Relaxed structures from a DFT study of a neutral P atom on C's site in H-covered 4H-SiC(0001)

They can include metastable forms, forms that only their symmetry keeps from distorting, and reference structures, such as a clean host or a free molecule. Many lattices were held, and may come from another functional. Learned potentials proposed many of the starting structures, and made any amorphous part.

A slab (59 C, 24 H, 1 P and 60 Si atoms, net moment 1 μB), relaxed in r2SCAN+rVV10 with the first 36 atoms held:
144
Lattice="10.6518 0 0 -5.3259 9.2247 0 0 0 25" pbc="T T F"
H 3.551 0 6
H 8.877 0 6
H 0.888 1.538 6
H 6.213 1.538 6
H -1.775 3.075 6
H 3.551 3.075 6
H 0.888 4.612 6
H 6.213 4.612 6
H -1.775 6.15 6
H 3.551 6.15 6
H -4.438 7.687 6
H 0.888 7.687 6
C 3.551 0 7.08
C 8.877 0 7.08
C 0.888 1.538 7.08
C 6.213 1.538 7.08
C -1.775 3.075 7.08
C 3.551 3.075 7.08
C 0.888 4.612 7.08
C 6.213 4.612 7.08
C -1.775 6.15 7.08
C 3.551 6.15 7.08
C -4.438 7.687 7.08
C 0.888 7.687 7.08
Si 1.775 0 7.707
Si 7.101 0 7.707
Si -0.888 1.538 7.707
Si 4.438 1.538 7.707
Si 1.775 3.075 7.707
Si 7.101 3.075 7.707
Si -0.888 4.612 7.707
Si 4.438 4.612 7.707
Si -3.551 6.15 7.707
Si 1.775 6.15 7.707
Si -0.888 7.687 7.707
Si 4.438 7.687 7.707
C 1.775 0 9.597
C 7.101 0 9.595
C -0.887 1.537 9.597
C 4.438 1.537 9.596
C 1.775 3.074 9.596
C 7.101 3.074 9.596
C -0.888 4.612 9.596
C 4.438 4.612 9.596
C -3.551 6.15 9.595
C 1.775 6.149 9.596
C -0.888 7.687 9.596
C 4.438 7.687 9.596
Si 3.551 0 10.225
Si 8.876 -0.001 10.223
Si 0.888 1.538 10.226
Si 6.214 1.536 10.224
Si -1.776 3.075 10.225
Si 3.55 3.075 10.223
Si 0.888 4.611 10.223
Si 6.214 4.613 10.224
Si -1.777 6.15 10.224
Si 3.551 6.15 10.226
Si -4.438 7.686 10.223
Si 0.888 7.688 10.225
C 3.551 0 12.111
C 8.876 0.002 12.11
C 0.888 1.539 12.12
C 6.215 1.539 12.109
C -1.776 3.076 12.111
C 3.551 3.078 12.11
C 0.89 4.614 12.11
C 6.214 4.614 12.109
C -1.775 6.152 12.11
C 3.551 6.15 12.11
C -4.436 7.688 12.11
C 0.888 7.689 12.109
Si 5.327 0.002 12.74
Si 2.673 1.539 12.737
Si 7.989 1.54 12.747
Si -0.004 3.084 12.737
Si 5.328 3.077 12.742
Si -2.662 4.614 12.74
Si 2.665 4.616 12.747
Si 0.001 6.152 12.742
Si 5.327 6.152 12.74
Si -2.661 7.689 12.747
Si 2.664 7.689 12.74
Si 5.323 9.22 12.739
C 5.327 0.008 14.632
C 2.68 1.545 14.645
C 7.988 1.544 14.644
C -0.002 3.094 14.645
C 5.327 3.082 14.633
C -2.657 4.617 14.632
C 2.669 4.623 14.644
C 0.005 6.155 14.633
C 5.332 6.16 14.632
C -2.657 7.69 14.644
C 2.669 7.698 14.632
C 5.324 9.221 14.646
Si 0.892 1.544 15.153
Si 6.217 4.618 15.242
Si 0.891 7.694 15.242
Si 8.868 0.008 15.273
Si 6.207 1.544 15.264
Si 3.561 3.093 15.273
Si 8.867 3.08 15.273
Si 0.898 4.63 15.273
Si -1.766 6.147 15.264
Si 3.559 6.165 15.263
Si -4.428 7.684 15.273
Si -1.767 9.219 15.273
C 6.215 4.616 17.116
C 0.89 7.691 17.116
C 6.201 1.54 17.154
C 3.6 3.111 17.165
C 8.826 3.103 17.165
C 0.894 4.673 17.165
C -1.766 6.14 17.154
C 3.559 6.165 17.152
C 6.218 7.632 17.166
C -1.726 9.195 17.165
C 3.5 9.201 17.166
P 0.891 1.543 17.424
Si 4.438 1.539 17.781
Si 7.05 3.095 17.762
Si -0.887 4.613 17.781
Si 4.481 4.653 17.762
Si 7.114 6.097 17.766
Si 1.789 6.207 17.762
Si -0.844 7.654 17.762
Si 4.439 7.689 17.781
Si 1.723 9.209 17.766
Si 9.433 1.54 17.937
Si 1.945 3.369 17.943
Si -3.383 8.939 17.937
H 4.415 1.532 19.273
H 7.031 3.109 19.253
H -0.881 4.59 19.274
H 4.502 4.643 19.253
H 7.098 6.069 19.256
H 1.77 6.22 19.253
H -0.823 7.644 19.253
H 4.444 7.697 19.273
H 1.707 9.182 19.256
H 9.295 1.528 19.417
H 2.009 3.479 19.423
H -3.323 8.814 19.416

A slab (59 C, 24 H, 1 P and 60 Si atoms, net moment 1 μB), relaxed in r2SCAN+rVV10 with the first 36 atoms held:
144
Lattice="10.6518 0 0 -5.3259 9.2247 0 0 0 25" pbc="T T F"
H 3.551 0 6
H 8.877 0 6
H 0.888 1.538 6
H 6.213 1.538 6
H -1.775 3.075 6
H 3.551 3.075 6
H 0.888 4.612 6
H 6.213 4.612 6
H -1.775 6.15 6
H 3.551 6.15 6
H -4.438 7.687 6
H 0.888 7.687 6
C 3.551 0 7.08
C 8.877 0 7.08
C 0.888 1.538 7.08
C 6.213 1.538 7.08
C -1.775 3.075 7.08
C 3.551 3.075 7.08
C 0.888 4.612 7.08
C 6.213 4.612 7.08
C -1.775 6.15 7.08
C 3.551 6.15 7.08
C -4.438 7.687 7.08
C 0.888 7.687 7.08
Si 1.775 0 7.707
Si 7.101 0 7.707
Si -0.888 1.538 7.707
Si 4.438 1.538 7.707
Si 1.775 3.075 7.707
Si 7.101 3.075 7.707
Si -0.888 4.612 7.707
Si 4.438 4.612 7.707
Si -3.551 6.15 7.707
Si 1.775 6.15 7.707
Si -0.888 7.687 7.707
Si 4.438 7.687 7.707
C 1.774 -0.001 9.593
C 4.438 1.536 9.595
C 9.751 1.538 9.589
C 1.774 3.074 9.595
C 7.098 3.076 9.6
C -0.887 4.608 9.601
C 4.445 4.623 9.589
C 1.777 6.148 9.6
C -3.549 6.151 9.601
C -0.882 7.676 9.589
C 4.438 7.689 9.601
C 1.772 9.223 9.601
Si 8.873 0.001 10.232
Si 0.868 1.535 10.199
Si 6.213 1.539 10.233
Si 3.561 3.093 10.201
Si 8.871 3.074 10.231
Si 0.889 4.613 10.233
Si 6.215 4.614 10.231
Si -1.773 6.147 10.233
Si 3.551 6.152 10.231
Si -4.437 7.69 10.233
Si 0.889 7.682 10.231
Si -1.768 9.206 10.199
C 8.872 0.003 12.121
C 0.861 1.538 12.08
C 6.209 1.539 12.127
C 3.565 3.1 12.081
C 8.873 3.076 12.122
C 0.891 4.609 12.127
C 6.215 4.619 12.122
C -1.771 6.148 12.121
C 3.555 6.155 12.122
C -4.436 7.693 12.127
C 0.889 7.685 12.122
C -1.762 9.202 12.08
Si 2.665 1.542 12.522
Si 10.643 0.001 12.75
Si 7.985 1.539 12.756
Si -0.005 3.08 12.757
Si 5.331 3.083 12.751
Si -2.66 4.617 12.758
Si 2.667 4.621 12.751
Si 0.003 6.147 12.756
Si 5.33 6.158 12.761
Si -2.659 7.68 12.75
Si 2.665 7.692 12.758
Si 0.006 9.223 12.757
P 2.669 1.549 14.685
C 7.982 1.546 14.654
C -0.039 3.103 14.662
C 5.37 3.111 14.658
C -2.658 4.621 14.655
C 2.671 4.669 14.658
C 0.01 6.149 14.654
C 5.335 6.168 14.657
C -2.655 7.65 14.658
C 2.667 7.696 14.655
C 0.043 9.206 14.662
C 5.288 9.214 14.658
Si 8.847 0.003 15.292
Si 6.217 1.545 15.293
Si 8.845 3.088 15.294
Si 0.892 4.62 15.293
Si 6.24 4.647 15.294
Si -1.759 6.126 15.292
Si 3.566 6.19 15.294
Si -4.434 7.696 15.293
Si 0.914 7.668 15.294
Si 0.644 1.545 15.403
Si 3.681 3.302 15.401
Si -1.648 9.018 15.402
C 8.867 0.005 17.18
C 6.212 1.542 17.178
C 8.866 3.078 17.182
C 0.891 4.615 17.178
C 6.221 4.628 17.182
C -1.767 6.144 17.18
C 3.559 6.165 17.182
C -4.435 7.695 17.178
C 0.895 7.681 17.182
C 0.853 1.541 17.258
C 3.571 3.111 17.256
C -1.755 9.196 17.258
Si 4.453 1.541 17.828
Si 9.716 1.541 17.845
Si 1.771 3.091 17.827
Si 7.096 3.086 17.801
Si -0.888 4.607 17.8
Si 4.465 4.659 17.845
Si -3.539 6.157 17.8
Si 1.787 6.151 17.802
Si -0.861 7.648 17.845
Si 4.438 7.701 17.801
Si -3.556 9.217 17.83
Si 1.769 9.222 17.8
H 7.083 0.002 19.291
H 4.47 1.538 19.317
H 9.651 1.537 19.334
H 1.76 3.103 19.317
H 7.082 3.075 19.292
H -0.878 4.598 19.291
H 4.493 4.707 19.334
H 1.784 6.134 19.292
H -3.542 6.167 19.291
H -0.832 7.589 19.334
H 4.448 7.704 19.291
H -3.566 9.198 19.319

A slab (59 C, 24 H, 1 P and 60 Si atoms, net moment 1 μB), relaxed in r2SCAN+rVV10 with the first 36 atoms held:
144
Lattice="10.6518 0 0 -5.3259 9.2247 0 0 0 25" pbc="T T F"
H 3.551 0 6
H 8.877 0 6
H 0.888 1.538 6
H 6.213 1.538 6
H -1.775 3.075 6
H 3.551 3.075 6
H 0.888 4.612 6
H 6.213 4.612 6
H -1.775 6.15 6
H 3.551 6.15 6
H -4.438 7.687 6
H 0.888 7.687 6
C 3.551 0 7.08
C 8.877 0 7.08
C 0.888 1.538 7.08
C 6.213 1.538 7.08
C -1.775 3.075 7.08
C 3.551 3.075 7.08
C 0.888 4.612 7.08
C 6.213 4.612 7.08
C -1.775 6.15 7.08
C 3.551 6.15 7.08
C -4.438 7.687 7.08
C 0.888 7.687 7.08
Si 1.775 0 7.707
Si 7.101 0 7.707
Si -0.888 1.538 7.707
Si 4.438 1.538 7.707
Si 1.775 3.075 7.707
Si 7.101 3.075 7.707
Si -0.888 4.612 7.707
Si 4.438 4.612 7.707
Si -3.551 6.15 7.707
Si 1.775 6.15 7.707
Si -0.888 7.687 7.707
Si 4.438 7.687 7.707
C 4.441 1.537 9.605
C 9.738 1.536 9.581
C 1.788 3.097 9.58
C 7.099 3.075 9.602
C -0.889 4.615 9.605
C 4.44 4.612 9.602
C 7.101 6.148 9.601
C 1.774 6.151 9.602
C -0.887 7.686 9.602
C 4.436 7.684 9.604
C -3.539 9.201 9.581
C 1.774 9.223 9.601
Si 0.888 1.538 10.009
Si 6.22 1.536 10.242
Si 3.563 3.077 10.239
Si 8.869 3.086 10.241
Si 0.883 4.624 10.239
Si 6.215 4.614 10.237
Si 3.547 6.144 10.244
Si -1.78 6.155 10.242
Si 0.888 7.689 10.237
Si 6.208 7.673 10.238
Si -1.761 9.224 10.241
Si 3.541 9.213 10.239
P 0.887 1.537 12.146
C 6.222 1.539 12.133
C 3.595 3.103 12.133
C 8.833 3.102 12.133
C 6.214 4.614 12.125
C 0.89 4.665 12.133
C 3.548 6.145 12.134
C -1.778 6.158 12.133
C 6.214 7.637 12.131
C 0.889 7.689 12.125
C -1.73 9.201 12.133
C 3.507 9.2 12.131
Si 7.99 1.542 12.776
Si 5.361 3.088 12.773
Si 2.667 4.619 12.777
Si 7.965 4.639 12.77
Si 5.319 6.119 12.77
Si -0.006 6.187 12.773
Si -2.66 7.69 12.776
Si 2.64 7.665 12.77
Si 0.035 9.218 12.77
Si 2.912 1.54 12.855
Si -0.122 3.293 12.855
Si 5.203 9.012 12.859
C 5.338 0.007 14.669
C 2.702 1.547 14.709
C 7.999 1.546 14.673
C -0.011 3.113 14.709
C 5.338 3.086 14.67
C -2.663 4.627 14.669
C 2.666 4.617 14.674
C 0.003 6.166 14.67
C 5.33 6.152 14.669
C -2.661 7.7 14.673
C 2.663 7.692 14.669
C 5.314 9.204 14.711
Si 8.863 0.002 15.323
Si 0.892 1.545 15.289
Si 6.22 1.546 15.302
Si 3.571 3.097 15.323
Si 8.863 3.09 15.322
Si 0.896 4.641 15.323
Si 6.218 4.621 15.307
Si -1.771 6.16 15.301
Si 3.554 6.157 15.301
Si -4.43 7.677 15.323
Si 0.892 7.696 15.307
Si -1.756 9.22 15.322
C 3.559 0.002 17.202
C 8.873 0.005 17.204
C 0.892 1.545 17.173
C 6.216 1.544 17.189
C -1.778 3.083 17.202
C 3.559 3.087 17.204
C 0.894 4.626 17.204
C 6.218 4.62 17.193
C -1.771 6.155 17.189
C 3.555 6.158 17.187
C -4.432 7.687 17.204
C 0.892 7.695 17.193
Si 1.779 0.008 17.806
Si 7.097 0.008 17.819
Si -0.883 1.545 17.806
Si 4.444 1.544 17.816
Si 1.778 3.08 17.809
Si 7.098 3.081 17.816
Si -0.886 4.621 17.816
Si 4.445 4.627 17.816
Si -3.542 6.15 17.819
Si 1.784 6.163 17.816
Si -0.882 7.688 17.816
Si 4.44 7.691 17.816
H 1.768 0.025 19.297
H 7.085 0.011 19.31
H -0.863 1.544 19.297
H 4.448 1.542 19.306
H 1.767 3.061 19.3
H 7.087 3.076 19.307
H -0.889 4.624 19.306
H 4.446 4.637 19.307
H -3.533 6.141 19.31
H 1.793 6.169 19.307
H -0.88 7.676 19.307
H 4.436 7.684 19.307
